Relaxed surfaces of ZrCoH3 (Cmcm)

Miller indices refer to the conventional cell with roughly a = 3.5 Å, b = 10.4 Å, c = 4.3 Å. A slab's termination, or an adsorbate's site, needn't be the most stable one. Unless it was free, the lattice is the bulk crystal's, which may come from another functional.

A (010) slab with H added as an adsorbate (16 Co, 49 H and 16 Zr atoms, net moment 0.1 μB), relaxed in r2SCAN with the first 40 atoms held:
81
Lattice="4.3622 5.4647 0 -6.7653 5.4647 0 0 0 24.2256" pbc="T T F"
H -1.683 1.365 6.178
H -5.066 4.097 6.178
H 0.498 4.097 6.178
H -1.114 5.392 6.166
H -2.884 6.83 6.178
H -4.496 8.124 6.166
H 1.068 8.124 6.166
H -2.315 10.856 6.166
Zr -1.404 3.381 6.975
Zr -4.786 6.113 6.975
Zr 0.778 6.113 6.975
Zr -2.605 8.845 6.975
Co -0.796 0.645 7.362
H 0.284 2.02 7.368
Co -4.179 3.378 7.362
Co 1.385 3.378 7.362
H -3.099 4.752 7.368
H 2.465 4.752 7.368
Co -1.997 6.11 7.362
H -0.918 7.485 7.368
H -1.416 3.391 9.048
Co -0.342 4.769 9.025
H -4.798 6.123 9.048
H 0.766 6.123 9.048
Co -3.724 7.501 9.025
Co 1.839 7.501 9.025
H -2.617 8.856 9.048
Co -1.543 10.233 9.025
Zr 0.27 2.031 9.621
Zr -3.112 4.763 9.621
Zr 2.452 4.763 9.621
Zr -0.931 7.496 9.621
H 0.002 0.009 10.226
H -3.381 2.741 10.226
H 2.183 2.741 10.226
H 0.519 4.068 10.218
H -1.2 5.473 10.226
H -2.864 6.8 10.218
H 2.7 6.8 10.218
H -0.683 9.532 10.218
H -0.612 2.741 11.504
H -2.269 4.073 11.494
H -3.987 5.478 11.509
H 1.573 5.476 11.504
H -5.659 6.805 11.495
H -0.096 6.795 11.495
H -1.81 8.202 11.511
H -3.475 9.537 11.494
Zr -0.344 4.77 12.126
Zr -3.762 7.532 12.13
Zr 1.82 7.515 12.116
Zr -1.563 10.25 12.12
Co 0.256 2.049 12.686
H 1.33 3.417 12.668
Co -3.124 4.774 12.692
Co 2.43 4.769 12.687
H -2.057 6.152 12.68
H 3.508 6.152 12.686
Co -0.947 7.5 12.694
H 0.126 8.882 12.674
Co -1.479 3.436 14.343
Co -4.857 6.163 14.35
Co 0.703 6.166 14.345
H 1.803 7.525 14.334
Co -2.672 8.896 14.35
H -1.569 10.25 14.337
H -0.365 4.783 14.378
H -3.762 7.527 14.381
Zr -2.071 6.161 14.761
Zr 3.493 6.163 14.759
Zr 0.113 8.894 14.754
Zr 1.318 3.425 14.959
H 0.994 1.364 15.547
H -0.635 2.683 15.52
H -2.347 4.145 15.541
H 3.259 4.196 15.542
H -3.972 5.444 15.534
H 1.611 5.494 15.522
H -0.166 6.878 15.541
H -1.792 8.178 15.534
H 1.291 3.446 16.832

A (010) slab with H added as an adsorbate (16 Co, 49 H and 16 Zr atoms, net moment 0.4 μB), relaxed in r2SCAN with the first 40 atoms held:
81
Lattice="4.3622 5.4647 0 -6.7653 5.4647 0 0 0 24.2256" pbc="T T F"
H -1.683 1.365 6.178
H -5.066 4.097 6.178
H 0.498 4.097 6.178
H -1.114 5.392 6.166
H -2.884 6.83 6.178
H -4.496 8.124 6.166
H 1.068 8.124 6.166
H -2.315 10.856 6.166
Zr -1.404 3.381 6.975
Zr -4.786 6.113 6.975
Zr 0.778 6.113 6.975
Zr -2.605 8.845 6.975
Co -0.796 0.645 7.362
H 0.284 2.02 7.368
Co -4.179 3.378 7.362
Co 1.385 3.378 7.362
H -3.099 4.752 7.368
H 2.465 4.752 7.368
Co -1.997 6.11 7.362
H -0.918 7.485 7.368
H -1.416 3.391 9.048
Co -0.342 4.769 9.025
H -4.798 6.123 9.048
H 0.766 6.123 9.048
Co -3.724 7.501 9.025
Co 1.839 7.501 9.025
H -2.617 8.856 9.048
Co -1.543 10.233 9.025
Zr 0.27 2.031 9.621
Zr -3.112 4.763 9.621
Zr 2.452 4.763 9.621
Zr -0.931 7.496 9.621
H 0.002 0.009 10.226
H -3.381 2.741 10.226
H 2.183 2.741 10.226
H 0.519 4.068 10.218
H -1.2 5.473 10.226
H -2.864 6.8 10.218
H 2.7 6.8 10.218
H -0.683 9.532 10.218
H -0.601 2.739 11.506
H -2.269 4.067 11.502
H -3.987 5.471 11.511
H 1.585 5.465 11.511
H -5.654 6.801 11.5
H -0.056 6.773 11.46
H -1.797 8.199 11.525
H -3.459 9.522 11.508
Zr -2.521 2.038 12.098
Zr -5.92 4.799 12.069
Zr -0.348 4.764 12.099
Zr -3.763 7.502 12.071
Co -0.885 7.461 12.626
Co 0.249 2.045 12.713
H 1.336 3.414 12.689
Co -3.125 4.77 12.71
Co 2.444 4.766 12.713
H 3.514 6.143 12.689
H -2.02 6.153 12.654
H 0.129 8.851 12.656
H -1.545 7.966 13.904
Co -1.475 3.431 14.376
H -0.374 4.786 14.355
Co -4.853 6.16 14.362
Co 0.709 6.163 14.354
H -3.762 7.527 14.385
H 1.81 7.524 14.356
H -1.581 10.259 14.381
Co -2.708 8.925 14.472
Zr -4.21 3.442 14.754
Zr 1.307 3.432 14.762
Zr -2.074 6.112 14.751
Zr 3.49 6.167 14.762
H -0.193 6.894 15.548
H 1.026 1.414 15.562
H -0.586 2.711 15.564
H -2.358 4.144 15.593
H 3.164 4.181 15.625
H -3.965 5.442 15.555
H 1.583 5.452 15.557
H -1.854 8.244 15.705

A (010) slab with N added as an adsorbate (16 Co, 48 H, 1 N and 16 Zr atoms, net moment 2.2 μB), relaxed in r2SCAN with the first 40 atoms held:
81
Lattice="4.3622 5.4647 0 -6.7653 5.4647 0 0 0 24.2256" pbc="T T F"
H -1.683 1.365 6.178
H -5.066 4.097 6.178
H 0.498 4.097 6.178
H -1.114 5.392 6.166
H -2.884 6.83 6.178
H -4.496 8.124 6.166
H 1.068 8.124 6.166
H -2.315 10.856 6.166
Zr -1.404 3.381 6.975
Zr -4.786 6.113 6.975
Zr 0.778 6.113 6.975
Zr -2.605 8.845 6.975
Co -0.796 0.645 7.362
H 0.284 2.02 7.368
Co -4.179 3.378 7.362
Co 1.385 3.378 7.362
H -3.099 4.752 7.368
H 2.465 4.752 7.368
Co -1.997 6.11 7.362
H -0.918 7.485 7.368
H -1.416 3.391 9.048
Co -0.342 4.769 9.025
H -4.798 6.123 9.048
H 0.766 6.123 9.048
Co -3.724 7.501 9.025
Co 1.839 7.501 9.025
H -2.617 8.856 9.048
Co -1.543 10.233 9.025
Zr 0.27 2.031 9.621
Zr -3.112 4.763 9.621
Zr 2.452 4.763 9.621
Zr -0.931 7.496 9.621
H 0.002 0.009 10.226
H -3.381 2.741 10.226
H 2.183 2.741 10.226
H 0.519 4.068 10.218
H -1.2 5.473 10.226
H -2.864 6.8 10.218
H 2.7 6.8 10.218
H -0.683 9.532 10.218
H -0.593 2.729 11.533
H 1.578 5.501 11.504
H -5.658 6.783 11.546
H -0.059 6.809 11.488
H -1.796 8.189 11.503
H -3.476 9.532 11.47
H -2.305 4.088 11.558
H -4 5.46 11.556
Zr -3.746 7.496 12.045
Zr -0.363 4.791 12.111
Zr -1.567 10.215 12.063
Zr -2.52 2.072 12.209
Co 0.267 2.028 12.742
H 1.321 3.415 12.668
Co 2.424 4.78 12.663
H -2.005 6.14 12.691
Co -0.904 7.498 12.678
H -0.803 0.674 12.756
H -4.248 3.438 12.804
Co -3.157 4.794 12.796
H -1.788 9.957 13.967
H -3.523 7.317 14.071
Co -2.793 8.741 14.204
H -2.502 2.077 14.346
H -0.351 4.808 14.34
Co -1.47 3.403 14.4
Co 0.784 6.245 14.383
Co -4.632 6.426 14.72
Zr 1.266 3.577 14.761
Zr -1.868 6.142 14.784
Zr -0.537 0.47 14.957
Zr -4.547 3.745 15.01
H -0.553 2.666 15.537
H 3.14 3.995 15.477
H 1.679 5.532 15.545
H -1.919 8.091 15.487
H -2.347 4.155 15.553
H -0.073 7.005 15.564
H -3.596 5.947 15.782
H -5.024 7.406 15.843
N -5.684 5.186 15.877

A (010) slab with N added as an adsorbate (16 Co, 48 H, 1 N and 16 Zr atoms, net moment 0.3 μB), relaxed in r2SCAN with the first 40 atoms held:
81
Lattice="4.3622 5.4647 0 -6.7653 5.4647 0 0 0 24.2256" pbc="T T F"
H -1.683 1.365 6.178
H -5.066 4.097 6.178
H 0.498 4.097 6.178
H -1.114 5.392 6.166
H -2.884 6.83 6.178
H -4.496 8.124 6.166
H 1.068 8.124 6.166
H -2.315 10.856 6.166
Zr -1.404 3.381 6.975
Zr -4.786 6.113 6.975
Zr 0.778 6.113 6.975
Zr -2.605 8.845 6.975
Co -0.796 0.645 7.362
H 0.284 2.02 7.368
Co -4.179 3.378 7.362
Co 1.385 3.378 7.362
H -3.099 4.752 7.368
H 2.465 4.752 7.368
Co -1.997 6.11 7.362
H -0.918 7.485 7.368
H -1.416 3.391 9.048
Co -0.342 4.769 9.025
H -4.798 6.123 9.048
H 0.766 6.123 9.048
Co -3.724 7.501 9.025
Co 1.839 7.501 9.025
H -2.617 8.856 9.048
Co -1.543 10.233 9.025
Zr 0.27 2.031 9.621
Zr -3.112 4.763 9.621
Zr 2.452 4.763 9.621
Zr -0.931 7.496 9.621
H 0.002 0.009 10.226
H -3.381 2.741 10.226
H 2.183 2.741 10.226
H 0.519 4.068 10.218
H -1.2 5.473 10.226
H -2.864 6.8 10.218
H 2.7 6.8 10.218
H -0.683 9.532 10.218
H -0.61 2.748 11.5
H -2.283 4.081 11.51
H -3.979 5.468 11.532
H 1.574 5.479 11.493
H -5.643 6.794 11.495
H -0.103 6.813 11.495
H -1.816 8.215 11.507
H -3.467 9.529 11.489
Zr -5.911 4.775 12.124
Zr -0.361 4.802 12.091
Zr -3.731 7.506 12.127
Zr 1.807 7.52 12.09
H 1.331 3.42 12.645
H 3.51 6.15 12.644
Co 0.255 2.041 12.681
H -4.225 3.422 12.727
Co -3.123 4.773 12.734
Co 2.439 4.772 12.679
H -2.054 6.147 12.725
Co -0.955 7.519 12.689
H -2.551 2.067 14.318
Co -1.438 3.403 14.315
H -0.378 4.789 14.314
Co 0.706 6.169 14.344
H -3.762 7.556 14.334
H -1.609 10.256 14.332
Co -4.896 6.198 14.358
Co -2.678 8.901 14.36
Zr 1.317 3.456 14.716
Zr 3.471 6.151 14.716
Zr -4.225 3.502 14.856
Zr -2.125 6.126 14.854
H 0.973 1.465 15.54
H -0.606 2.724 15.476
H -2.158 4.01 15.501
H 1.576 5.457 15.538
H -0.181 6.898 15.536
H 3.201 4.157 15.557
H -1.798 8.189 15.566
N -3.867 5.366 15.884
H -4.251 5.674 16.772

A (010) slab with N added as an adsorbate (16 Co, 48 H, 1 N and 16 Zr atoms, net moment 0.1 μB), relaxed in r2SCAN with the first 40 atoms held:
81
Lattice="4.3622 5.4647 0 -6.7653 5.4647 0 0 0 24.2256" pbc="T T F"
H -1.683 1.365 6.178
H -5.066 4.097 6.178
H 0.498 4.097 6.178
H -1.114 5.392 6.166
H -2.884 6.83 6.178
H -4.496 8.124 6.166
H 1.068 8.124 6.166
H -2.315 10.856 6.166
Zr -1.404 3.381 6.975
Zr -4.786 6.113 6.975
Zr 0.778 6.113 6.975
Zr -2.605 8.845 6.975
Co -0.796 0.645 7.362
H 0.284 2.02 7.368
Co -4.179 3.378 7.362
Co 1.385 3.378 7.362
H -3.099 4.752 7.368
H 2.465 4.752 7.368
Co -1.997 6.11 7.362
H -0.918 7.485 7.368
H -1.416 3.391 9.048
Co -0.342 4.769 9.025
H -4.798 6.123 9.048
H 0.766 6.123 9.048
Co -3.724 7.501 9.025
Co 1.839 7.501 9.025
H -2.617 8.856 9.048
Co -1.543 10.233 9.025
Zr 0.27 2.031 9.621
Zr -3.112 4.763 9.621
Zr 2.452 4.763 9.621
Zr -0.931 7.496 9.621
H 0.002 0.009 10.226
H -3.381 2.741 10.226
H 2.183 2.741 10.226
H 0.519 4.068 10.218
H -1.2 5.473 10.226
H -2.864 6.8 10.218
H 2.7 6.8 10.218
H -0.683 9.532 10.218
H -0.602 2.754 11.491
H -2.27 4.075 11.492
H -3.996 5.468 11.521
H 1.575 5.464 11.5
H -5.665 6.809 11.512
H -0.065 6.774 11.456
H -1.797 8.199 11.536
H -3.478 9.528 11.529
Zr -2.515 2.044 12.094
Zr -5.939 4.815 12.085
Zr -0.357 4.773 12.139
Zr -3.783 7.484 12.22
H -4.195 3.394 12.65
Co -0.861 7.482 12.618
H -0.852 0.688 12.688
Co 0.214 2.048 12.697
H 1.326 3.421 12.702
Co -3.124 4.756 12.691
Co 2.441 4.805 12.701
H -2.037 6.155 12.671
H -1.492 8.127 13.861
H -2.558 2.079 14.34
H -0.37 4.802 14.318
Co 0.691 6.167 14.336
N -3.741 7.547 14.343
Co -1.465 3.463 14.352
H -5.97 4.84 14.405
Co -4.95 6.057 14.396
Co -2.603 9.076 14.575
Zr -0.911 0.755 14.788
Zr -4.167 3.44 14.789
Zr 1.402 3.361 14.783
Zr -2.174 6.226 14.764
H -0.566 2.771 15.541
H 1.54 5.435 15.524
H -0.203 6.882 15.526
H 0.933 1.351 15.601
H -2.319 4.204 15.565
H -4.037 5.359 15.594
H 3.225 4.314 15.699
H -1.689 8.432 15.772

A (010) slab (16 Co, 48 H and 16 Zr atoms), relaxed in r2SCAN with the first 40 atoms held:
80
Lattice="4.3622 5.4647 0 -6.7653 5.4647 0 0 0 24.2256" pbc="T T F"
H -1.683 1.365 6.178
H -5.066 4.097 6.178
H 0.498 4.097 6.178
H -1.114 5.392 6.166
H -2.884 6.83 6.178
H -4.496 8.124 6.166
H 1.068 8.124 6.166
H -2.315 10.856 6.166
Zr -1.404 3.381 6.975
Zr -4.786 6.113 6.975
Zr 0.778 6.113 6.975
Zr -2.605 8.845 6.975
Co -0.796 0.645 7.362
H 0.284 2.02 7.368
Co -4.179 3.378 7.362
Co 1.385 3.378 7.362
H -3.099 4.752 7.368
H 2.465 4.752 7.368
Co -1.997 6.11 7.362
H -0.918 7.485 7.368
H -1.416 3.391 9.048
Co -0.342 4.769 9.025
H -4.798 6.123 9.048
H 0.766 6.123 9.048
Co -3.724 7.501 9.025
Co 1.839 7.501 9.025
H -2.617 8.856 9.048
Co -1.543 10.233 9.025
Zr 0.27 2.031 9.621
Zr -3.112 4.763 9.621
Zr 2.452 4.763 9.621
Zr -0.931 7.496 9.621
H 0.002 0.009 10.226
H -3.381 2.741 10.226
H 2.183 2.741 10.226
H 0.519 4.068 10.218
H -1.2 5.473 10.226
H -2.864 6.8 10.218
H 2.7 6.8 10.218
H -0.683 9.532 10.218
H -0.601 2.743 11.508
H -2.265 4.07 11.498
H -3.983 5.477 11.507
H 1.58 5.476 11.508
H -5.647 6.803 11.499
H -0.084 6.803 11.498
H -1.803 8.21 11.508
H -3.467 9.535 11.498
Zr -2.533 2.049 12.105
Zr -5.915 4.782 12.103
Zr -0.353 4.781 12.104
Zr -3.734 7.514 12.107
H -0.844 0.692 12.678
Co 0.262 2.045 12.699
H -4.231 3.42 12.677
H 1.336 3.424 12.679
Co -3.124 4.774 12.699
Co 2.444 4.778 12.699
H -2.052 6.154 12.676
Co -0.941 7.508 12.699
H -2.545 2.062 14.354
Co -1.466 3.436 14.362
H -5.927 4.793 14.356
H -0.363 4.793 14.356
Co -4.849 6.167 14.362
Co 0.716 6.169 14.362
H -3.746 7.525 14.352
Co -2.667 8.9 14.362
Zr -0.856 0.704 14.752
Zr -4.24 3.432 14.752
Zr 1.326 3.437 14.752
Zr -2.06 6.164 14.75
H -0.575 2.719 15.546
H -3.962 5.446 15.546
H 1.605 5.451 15.547
H -1.783 8.179 15.547
H 1.041 1.429 15.563
H -2.349 4.151 15.56
H 3.218 4.157 15.56
H -0.169 6.884 15.56
